Computed properties of Ba2SnBi2 (Ibam)

This crystal was built from Ba2MgBi2 (Ibam; itself a constructed crystal) by replacing Mg by Zn, then replacing Zn by Sn.

How was it computed?
The geometry is from r2SCAN (VASP, 520 eV cutoff) under symmetry constraints. Values from PBEsol (GPAW) and the machine-learned potential SevenNet-l3i5 follow a separate relaxation.

Computing times, on virtual CPUs of a shared Intel Xeon server
Method | k-points | One run
r2SCAN (VASP) | 7×7×7 | not given
PBEsol (GPAW) | 7×7×7 | 7.2 min on 8 CPUs
SevenNet-l3i5 | n/a | under 1 s on 1 CPU
One run is the wall time to compute the 10-atom cell from scratch, at fixed geometry with those k-points, plus any analysis of its bands, orbitals and charges, which differs between methods.

The density of states is a broadened average over interpolated bands, and can be 20% or more from the value at the Fermi level itself.

Where are the atoms?
Orthorhombic, Ibam (No. 72), with a = 7.576 Å, b = 14.871 Å, c = 7.551 Å
Sn 4a (0, 0, 1/4)
Ba 8j (0.299, 0.1372, 0)
Bi 8j (0.269, 0.3768, 0)

What is known of its stability?
At 0 K, SevenNet-l3i5 finds a vibration that is very soft or unstable.

What does the calculation predict?
Property | Method and value
Formation energy (eV/atom) | r2SCAN gives −0.760, PBEsol gives −0.642, SevenNet-l3i5 gives −0.674
Volume per atom (Å³) | r2SCAN gives 42.53, PBEsol gives 40.47, SevenNet-l3i5 gives 43.65
Density of states at E_F (states/eV per atom) | r2SCAN gives 0.33, PBEsol gives 0.47

It has no band gap in r2SCAN, and the states at the Fermi level are mainly Bi p, Sn p and Ba d.